Relaxed structures: Fm-3m PbSe(110) on Pm-3m BaZrO3(110)

1 cell of PbSe(110) on 1 of BaZrO3(110), with [1-10] along [001]; the film is strained by −3.5% and −3.5% in the plane and +3.3% along its normal. The learned potential PET-MAD placed the film on the substrate, for up to three pairs of terminations. DFT then relaxed up to 6 Å on each side of the interface, with the rest of the substrate held and the rest of the film rigid, and the same atoms of each slab alone.

The interface (7 Ba, 21 O, 11 Pb, 11 Se and 7 Zr atoms), relaxed in r2SCAN+rVV10:
57
Lattice="4.1947 0 0 0 5.9322 0 0 0 57.6" pbc="T T F"
O 2.1 4.788 6.732
Ba 0.002 0.053 7.726
O 0.003 2.798 7.673
Zr 2.099 3.191 7.798
O 2.098 1.334 9.12
O 2.096 4.259 9.446
Zr 2.097 0.036 10.729
O 0.001 5.914 10.728
Ba 0.001 2.973 10.776
O 2.097 1.483 12.228
O 2.097 4.449 12.228
Ba 0 0 13.711
O 0 2.966 13.711
Zr 2.097 2.966 13.711
O 2.097 1.483 15.194
O 2.097 4.449 15.194
O 0 0 16.677
Zr 2.097 0 16.677
Ba 0 2.966 16.677
O 2.097 1.483 18.16
O 2.097 4.449 18.16
Ba 0 0 19.643
O 0 2.966 19.643
Zr 2.097 2.966 19.643
O 2.097 1.483 21.126
O 2.097 4.449 21.126
O 0.001 0.005 22.614
Zr 2.099 0.012 22.616
Ba 0.003 2.981 22.586
O 2.112 4.283 23.928
O 2.09 1.32 24.243
O 0.003 2.891 25.456
Zr 2.088 3.079 25.526
Ba 0.007 0.087 25.602
O 2.02 4.709 26.678
Se 2.54 1.679 28.233
Pb 2.941 4.508 28.74
Pb 0.746 1.596 30.622
Se 1.011 4.569 30.898
Se 2.871 1.607 32.942
Pb 2.997 4.569 33.071
Pb 0.903 1.609 35.255
Se 0.903 4.575 35.255
Se 3.001 1.609 37.5
Pb 3.001 4.575 37.5
Pb 0.903 1.609 39.745
Se 0.903 4.575 39.745
Se 3.001 1.609 41.989
Pb 3.001 4.575 41.989
Pb 0.903 1.609 44.234
Se 0.903 4.575 44.234
Se 3.002 1.61 46.369
Pb 3.001 4.576 46.374
Se 0.904 4.577 48.845
Pb 0.904 1.612 48.861
Pb 3.003 4.578 50.83
Se 3.003 1.613 50.854

The strained slab of Fm-3m PbSe(110) alone (11 Pb and 11 Se atoms), relaxed in r2SCAN+rVV10:
22
Lattice="4.1947 0 0 0 5.9322 0 0 0 35.84" pbc="T T F"
Se 3.009 1.557 6.782
Pb 3.012 4.633 6.88
Pb 0.913 1.596 8.8
Se 0.915 4.561 8.86
Se 3.01 1.615 11.257
Pb 3.01 4.574 11.297
Pb 0.912 1.612 13.428
Se 0.912 4.578 13.428
Se 3.01 1.612 15.673
Pb 3.01 4.578 15.673
Pb 0.912 1.612 17.918
Se 0.912 4.578 17.918
Se 3.01 1.612 20.163
Pb 3.01 4.578 20.163
Pb 0.912 1.612 22.407
Se 0.912 4.578 22.407
Se 3.011 1.613 24.543
Pb 3.01 4.579 24.548
Pb 0.913 1.615 27.034
Se 0.913 4.58 27.018
Se 3.012 1.616 29.027
Pb 3.012 4.581 29.003
